Relaxed structures: P63/mmc Dy(10-10) on P6/mmm AlB2(0001)

6 cells of Dy(10-10) on 15 of AlB2(0001), with [2-423] along [1-210]; the film is strained by −0.2% and −3.8% in the plane and +1.2% along its normal. The learned potential PET-MAD placed the film on the substrate, for up to three pairs of terminations. DFT then relaxed up to 6 Å on each side of the interface, with the rest of the substrate held and the rest of the film rigid, and the same atoms of each slab alone.

The interface (Al60B120Dy48), relaxed in r2SCAN+rVV10:
228
Lattice="-4.4825 -7.7639 0 10.4591 -7.7639 0 0 0 38.4" pbc="T T F"
Al 4.487 -12.931 7.286
Al 0.004 -10.343 7.286
Al 2.993 -10.343 7.286
Al 5.981 -10.343 7.286
Al -4.478 -7.755 7.286
Al -1.49 -7.755 7.286
Al 1.499 -7.755 7.286
Al 4.487 -7.755 7.286
Al 7.475 -7.755 7.286
Al -2.984 -5.167 7.286
Al 0.004 -5.167 7.286
Al 2.993 -5.167 7.286
Al 5.981 -5.167 7.286
Al -1.49 -2.579 7.286
Al 1.499 -2.579 7.286
B 5.982 -13.799 9.068
B 2.995 -12.074 9.068
B 5.983 -12.074 9.068
B 1.499 -11.211 9.068
B 4.487 -11.211 9.068
B 7.476 -11.211 9.068
B -1.488 -9.486 9.068
B 1.501 -9.486 9.068
B 4.489 -9.486 9.068
B 7.478 -9.486 9.068
B -2.983 -8.623 9.068
B 0.005 -8.623 9.068
B 2.993 -8.623 9.068
B 5.982 -8.623 9.068
B 8.97 -8.623 9.068
B -2.982 -6.898 9.068
B 0.007 -6.898 9.068
B 2.995 -6.898 9.068
B 5.983 -6.898 9.068
B 8.972 -6.898 9.068
B -1.489 -6.035 9.068
B 1.499 -6.035 9.068
B 4.487 -6.035 9.068
B 7.476 -6.035 9.068
B -1.488 -4.31 9.068
B 1.501 -4.31 9.068
B 4.489 -4.31 9.068
B 0.005 -3.447 9.068
B 2.993 -3.447 9.068
B 0.007 -1.722 9.068
Al 5.975 -15.524 10.657
Al 4.481 -12.936 10.657
Al 7.469 -12.936 10.657
Al -0.001 -10.348 10.657
Al 2.987 -10.348 10.657
Al 5.975 -10.348 10.657
Al 8.964 -10.348 10.657
Al -1.496 -7.76 10.657
Al 1.493 -7.76 10.657
Al 4.481 -7.76 10.657
Al 7.469 -7.76 10.657
Al -0.001 -5.172 10.657
Al 2.987 -5.172 10.657
Al 5.975 -5.172 10.657
Al 1.493 -2.584 10.657
B 5.977 -13.803 12.282
B 2.988 -12.077 12.282
B 5.977 -12.077 12.282
B 1.494 -11.214 12.282
B 4.482 -11.214 12.282
B 7.471 -11.214 12.282
B -1.494 -9.489 12.282
B 1.494 -9.489 12.282
B 4.482 -9.489 12.282
B 7.471 -9.489 12.282
B -2.988 -8.627 12.282
B 0 -8.627 12.282
B 2.988 -8.627 12.282
B 5.977 -8.627 12.282
B 8.965 -8.627 12.282
B -2.988 -6.901 12.282
B 0 -6.901 12.282
B 2.988 -6.901 12.282
B 5.977 -6.901 12.282
B 8.965 -6.901 12.282
B -1.494 -6.039 12.282
B 1.494 -6.039 12.282
B 4.482 -6.039 12.282
B 7.471 -6.039 12.282
B -1.494 -4.313 12.282
B 1.494 -4.313 12.282
B 4.482 -4.313 12.282
B 0 -3.451 12.282
B 2.988 -3.451 12.282
B 0 -1.725 12.282
Al 4.482 -12.94 13.915
Al 0 -10.352 13.915
Al 2.988 -10.352 13.915
Al 5.977 -10.352 13.915
Al -1.494 -7.764 13.915
Al 1.494 -7.764 13.915
Al 4.482 -7.764 13.915
Al 7.471 -7.764 13.915
Al -2.988 -5.176 13.915
Al 0 -5.176 13.915
Al 2.988 -5.176 13.915
Al 5.977 -5.176 13.915
Al -1.494 -2.588 13.915
Al 1.494 -2.588 13.915
Al 0 0 13.915
B 5.978 -13.808 15.523
B 2.99 -12.088 15.502
B 5.979 -12.081 15.497
B 1.499 -11.222 15.498
B 4.486 -11.221 15.502
B 7.473 -11.221 15.523
B -1.492 -9.499 15.527
B 1.495 -9.499 15.498
B 4.484 -9.494 15.499
B 7.473 -9.495 15.536
B -2.985 -8.636 15.535
B 0.002 -8.636 15.499
B 2.992 -8.632 15.5
B 5.98 -8.633 15.52
B 8.967 -8.634 15.521
B -2.987 -6.91 15.531
B 0.001 -6.909 15.532
B 2.989 -6.907 15.53
B 5.976 -6.907 15.525
B 8.966 -6.907 15.521
B -1.494 -6.045 15.543
B 1.498 -6.045 15.548
B 4.489 -6.047 15.532
B 7.473 -6.047 15.527
B -1.494 -4.322 15.55
B 1.496 -4.321 15.535
B 4.483 -4.323 15.533
B 2.991 -3.463 15.536
B 0.002 -3.458 15.564
B -0.002 -1.734 15.554
Al 4.478 -12.976 17.193
Al -0.026 -10.404 17.194
Al 2.994 -10.381 17.156
Al 6.01 -10.353 17.194
Al -1.503 -7.779 17.224
Al 1.495 -7.757 17.192
Al 4.501 -7.768 17.232
Al 7.479 -7.778 17.225
Al -2.971 -5.192 17.233
Al 5.969 -5.196 17.248
Al 0.005 -0.042 17.232
Al -0.005 -5.186 17.275
Al 2.985 -5.201 17.256
Al -1.473 -2.621 17.269
Al 1.474 -2.626 17.264
B 1.49 -9.515 18.515
B 4.491 -11.23 18.558
B 2.995 -8.686 18.642
B 5.963 -13.818 18.682
B 3.006 -12.054 18.711
B 5.946 -12.085 18.659
B 1.503 -11.199 18.693
B 7.446 -11.22 18.735
B -1.473 -9.522 18.711
B 4.493 -9.536 18.671
B 7.469 -9.501 18.744
B 0.011 -8.671 18.655
B 5.993 -8.651 18.732
B 8.968 -6.909 18.7
B 7.486 -6.012 18.734
B 3.002 -3.488 18.747
B -2.976 -8.653 18.778
B 8.964 -8.645 18.766
B 0.008 -6.956 18.756
B 2.979 -6.969 18.774
B -3 -6.92 18.767
B 5.993 -6.897 18.771
B -1.499 -6.069 18.788
B 1.498 -6.097 18.769
B 4.488 -6.054 18.819
B 1.505 -4.361 18.81
B -1.511 -4.336 18.827
B 4.489 -4.316 18.752
B 0.003 -1.759 18.843
B -0.001 -3.487 18.873
Dy 7.202 -12.889 20.701
Dy 4.518 -7.944 20.71
Dy 7.575 -7.603 20.737
Dy 1.479 -8.847 20.836
Dy -1.419 -7.797 20.795
Dy 0.033 -5.329 20.833
Dy 1.706 -2.575 20.773
Dy -0.001 -0.023 20.793
Dy 8.783 -10.382 20.868
Dy 2.967 -5.358 20.857
Dy 5.981 -4.86 20.866
Dy 4.468 -11.236 21.034
Dy -0.19 -10.311 23.429
Dy 5.021 -13.781 23.485
Dy 3.173 -9.033 23.552
Dy 6.215 -7.293 23.598
Dy -2.033 -5.098 23.618
Dy 1.002 -3.668 23.638
Dy 5.941 -10.697 24.276
Dy -2.76 -8.225 24.294
Dy 0.536 -7.017 24.275
Dy 8.969 -9.304 24.359
Dy 3.63 -5.613 24.435
Dy 2.515 -11.996 24.46
Dy 6.699 -13.345 26.509
Dy 1.47 -9.463 26.509
Dy 4.707 -8.169 26.509
Dy 7.944 -6.875 26.509
Dy -0.523 -4.287 26.509
Dy 2.715 -2.993 26.509
Dy 4.082 -11.404 27.647
Dy 7.319 -10.11 27.647
Dy -1.148 -7.522 27.647
Dy 2.09 -6.228 27.647
Dy 5.327 -4.934 27.647
Dy 0.097 -1.052 27.647
Dy 5.073 -13.999 29.611
Dy -0.157 -10.117 29.611
Dy 3.081 -8.823 29.611
Dy 6.318 -7.529 29.611
Dy -2.149 -4.941 29.611
Dy 1.088 -3.647 29.611
Dy 2.458 -12.055 30.787
Dy 5.695 -10.761 30.787
Dy 8.932 -9.467 30.787
Dy -2.772 -8.174 30.787
Dy 0.465 -6.879 30.787
Dy 3.703 -5.585 30.787

The strained slab of P63/mmc Dy(10-10) alone (Dy48), relaxed in r2SCAN+rVV10:
48
Lattice="-4.4825 -7.7639 0 10.4591 -7.7639 0 0 0 24" pbc="T T F"
Dy 6.839 -13.574 6.766
Dy 1.609 -9.691 6.766
Dy 4.846 -8.396 6.766
Dy 8.084 -7.102 6.766
Dy -0.383 -4.516 6.766
Dy 2.854 -3.222 6.766
Dy 4.224 -11.632 7.947
Dy 7.461 -10.338 7.946
Dy -1.006 -7.75 7.948
Dy 2.232 -6.456 7.948
Dy 5.469 -5.162 7.948
Dy 0.239 -1.281 7.947
Dy 5.221 -14.22 9.809
Dy -0.009 -10.338 9.81
Dy 3.228 -9.043 9.81
Dy 6.466 -7.75 9.809
Dy -2.001 -5.161 9.81
Dy 1.237 -3.868 9.81
Dy 2.605 -12.279 10.967
Dy 5.842 -10.984 10.967
Dy 9.079 -9.691 10.967
Dy -2.625 -8.397 10.967
Dy 0.612 -7.103 10.967
Dy 3.85 -5.809 10.967
Dy 6.843 -13.57 13.067
Dy 1.614 -9.688 13.067
Dy 4.851 -8.394 13.067
Dy 8.089 -7.1 13.067
Dy -0.378 -4.512 13.067
Dy 2.859 -3.218 13.067
Dy 4.226 -11.63 14.206
Dy 7.463 -10.336 14.206
Dy -1.003 -7.748 14.206
Dy 2.234 -6.454 14.206
Dy 5.471 -5.16 14.206
Dy 0.242 -1.278 14.206
Dy 5.217 -14.224 16.17
Dy -0.012 -10.342 16.17
Dy 3.225 -9.048 16.17
Dy 6.462 -7.754 16.17
Dy -2.005 -5.166 16.17
Dy 1.233 -3.872 16.17
Dy 2.602 -12.281 17.346
Dy 5.839 -10.987 17.346
Dy 9.077 -9.693 17.346
Dy -2.628 -8.399 17.346
Dy 0.61 -7.105 17.346
Dy 3.847 -5.811 17.346

The interface (Al60B120Dy48), relaxed in r2SCAN+rVV10:
228
Lattice="-4.4825 -7.7639 0 10.4591 -7.7639 0 0 0 38.4" pbc="T T F"
B 5.99 -13.791 7.017
B 3.002 -12.066 7.018
B 5.99 -12.066 7.018
B 1.507 -11.203 7.017
B 4.495 -11.203 7.017
B 7.484 -11.203 7.017
B -1.481 -9.478 7.018
B 1.507 -9.478 7.018
B 4.496 -9.478 7.018
B 7.484 -9.478 7.018
B -2.975 -8.615 7.017
B 0.013 -8.615 7.017
B 3.001 -8.615 7.017
B 5.989 -8.615 7.017
B 8.978 -8.615 7.017
B -2.975 -6.89 7.018
B 0.013 -6.89 7.018
B 3.002 -6.89 7.018
B 5.99 -6.89 7.018
B 8.978 -6.89 7.018
B -1.481 -6.027 7.017
B 1.507 -6.027 7.017
B 4.495 -6.027 7.017
B 7.484 -6.027 7.017
B -1.481 -4.302 7.018
B 1.507 -4.302 7.018
B 4.496 -4.302 7.018
B 0.013 -3.439 7.017
B 3.001 -3.439 7.017
B 0.013 -1.714 7.018
Al 4.494 -12.93 8.523
Al 0.012 -10.342 8.523
Al 3 -10.342 8.523
Al 5.988 -10.342 8.523
Al -4.471 -7.754 8.523
Al -1.482 -7.754 8.523
Al 1.506 -7.754 8.523
Al 4.494 -7.754 8.523
Al 7.483 -7.754 8.523
Al -2.977 -5.166 8.523
Al 0.012 -5.166 8.523
Al 3 -5.166 8.523
Al 5.988 -5.166 8.523
Al -1.482 -2.578 8.523
Al 1.506 -2.578 8.523
B 5.985 -13.802 10.267
B 2.997 -12.077 10.267
B 5.985 -12.077 10.267
B 1.502 -11.214 10.267
B 4.491 -11.214 10.267
B 7.479 -11.214 10.267
B -1.485 -9.489 10.267
B 1.503 -9.489 10.267
B 4.491 -9.489 10.267
B 7.479 -9.489 10.267
B -2.98 -8.626 10.267
B 0.008 -8.626 10.267
B 2.996 -8.626 10.267
B 5.985 -8.626 10.267
B 8.973 -8.626 10.267
B -2.98 -6.901 10.267
B 0.009 -6.901 10.267
B 2.997 -6.901 10.267
B 5.985 -6.901 10.267
B 8.974 -6.901 10.267
B -1.486 -6.038 10.267
B 1.502 -6.038 10.267
B 4.491 -6.038 10.267
B 7.479 -6.038 10.267
B -1.485 -4.313 10.267
B 1.503 -4.313 10.267
B 4.491 -4.313 10.267
B 0.008 -3.45 10.267
B 2.997 -3.45 10.267
B 0.009 -1.725 10.267
Al 4.482 -12.94 11.867
Al 0 -10.352 11.867
Al 2.988 -10.352 11.867
Al 5.977 -10.352 11.867
Al -1.494 -7.764 11.867
Al 1.494 -7.764 11.867
Al 4.482 -7.764 11.867
Al 7.471 -7.764 11.867
Al -2.988 -5.176 11.867
Al 0 -5.176 11.867
Al 2.988 -5.176 11.867
Al 5.977 -5.176 11.867
Al -1.494 -2.588 11.867
Al 1.494 -2.588 11.867
Al 0 0 11.867
B 5.977 -13.803 13.499
B 2.988 -12.077 13.499
B 5.977 -12.077 13.499
B 1.494 -11.214 13.499
B 4.482 -11.214 13.499
B 7.471 -11.214 13.499
B -1.494 -9.489 13.499
B 1.494 -9.489 13.499
B 4.482 -9.489 13.499
B 7.471 -9.489 13.499
B -2.988 -8.627 13.499
B 0 -8.627 13.499
B 2.988 -8.627 13.499
B 5.977 -8.627 13.499
B 8.965 -8.627 13.499
B -2.988 -6.901 13.499
B 0 -6.901 13.499
B 2.988 -6.901 13.499
B 5.977 -6.901 13.499
B 8.965 -6.901 13.499
B -1.494 -6.039 13.499
B 1.494 -6.039 13.499
B 4.482 -6.039 13.499
B 7.471 -6.039 13.499
B -1.494 -4.313 13.499
B 1.494 -4.313 13.499
B 4.482 -4.313 13.499
B 0 -3.451 13.499
B 2.988 -3.451 13.499
B 0 -1.725 13.499
Al 1.493 -7.753 15.129
Al 5.954 -5.158 15.143
Al -1.467 -2.566 15.13
Al 4.503 -12.93 15.171
Al 0.008 -10.351 15.173
Al 2.98 -10.322 15.234
Al 5.955 -10.347 15.159
Al -1.502 -7.766 15.161
Al 4.447 -7.781 15.206
Al 7.475 -7.768 15.164
Al 10.454 -7.768 15.213
Al -2.972 -5.178 15.164
Al 0.003 -5.164 15.209
Al 2.954 -5.18 15.183
Al 1.474 -2.6 15.213
B 7.466 -6.021 16.52
B 2.995 -12.064 16.598
B 5.977 -12.054 16.63
B 7.463 -11.193 16.625
B -1.503 -9.501 16.557
B 7.459 -9.453 16.644
B -2.99 -6.896 16.569
B 5.971 -6.875 16.601
B 4.468 -4.316 16.566
B 5.984 -13.785 16.742
B 1.481 -11.227 16.748
B 4.481 -11.216 16.725
B -0.019 -8.635 16.702
B 5.969 -8.585 16.697
B 8.959 -8.597 16.655
B -0.014 -6.899 16.656
B 2.964 -6.896 16.694
B 1.482 -6.043 16.675
B 4.463 -6.032 16.724
B 1.482 -4.316 16.706
B 1.475 -9.512 16.776
B 4.477 -9.494 16.835
B -2.985 -8.621 16.782
B 2.975 -8.622 16.784
B 8.958 -6.872 16.782
B -1.496 -6.037 16.765
B -1.5 -4.3 16.752
B 2.982 -3.455 16.753
B -0.001 -3.443 16.759
B -0.004 -1.712 16.762
Al 8.89 -10.21 18.18
Al 1.366 -7.669 18.214
Al 2.93 -13.053 18.503
Al 6.901 -12.255 18.614
Al -1.252 -9.678 18.612
Al 6.113 -9.72 18.597
Al -2.431 -7.17 18.579
Al 4.201 -4.686 18.642
Al 5.34 -7.057 18.69
Al 1.59 -4.208 18.923
Al 5.367 -14.307 19.007
Al 1.445 -10.595 19.128
Al 3.57 -9.055 19.074
Al -0.976 -5.009 19.103
Al 7.739 -7.866 19.631
Dy 0.553 -1.435 20.179
Dy 4.581 -11.619 20.554
Dy -0.3 -7.747 20.749
Dy 2.832 -6.533 20.685
Dy 7.962 -10.508 20.933
Dy 6.142 -5.292 21.046
Dy -3.024 -5.916 21.287
Dy 3.49 -3.252 21.262
Dy 5.479 -8.449 21.541
Dy 0.288 -4.516 21.819
Dy 2.219 -9.686 21.921
Dy 8.92 -7.14 22.166
Dy -2.264 -8.525 23.531
Dy 6.236 -11.182 23.732
Dy 4.291 -5.889 23.782
Dy 1.08 -7.182 23.876
Dy -0.878 -2.098 23.918
Dy 3.084 -12.312 23.989
Dy 0.441 -10.401 24.811
Dy -1.531 -5.291 24.774
Dy 3.736 -9.104 24.935
Dy 6.967 -7.858 24.877
Dy 1.716 -3.966 24.947
Dy 5.73 -14.339 25.084
Dy 4.701 -11.74 26.987
Dy 7.939 -10.446 26.987
Dy -0.528 -7.858 26.987
Dy 2.709 -6.564 26.987
Dy 5.947 -5.27 26.987
Dy 0.717 -1.388 26.987
Dy 2.084 -9.799 28.125
Dy 5.322 -8.505 28.125
Dy 8.559 -7.211 28.125
Dy -3.145 -5.917 28.125
Dy 0.092 -4.623 28.125
Dy 3.329 -3.329 28.125
Dy 3.075 -12.394 30.089
Dy 6.313 -11.1 30.089
Dy -2.154 -8.512 30.089
Dy 1.083 -7.218 30.089
Dy 4.32 -5.924 30.089
Dy -0.909 -2.042 30.089
Dy 5.689 -14.332 31.265
Dy 0.46 -10.451 31.265
Dy 3.697 -9.157 31.265
Dy 6.935 -7.863 31.265
Dy -1.532 -5.275 31.265
Dy 1.705 -3.981 31.265
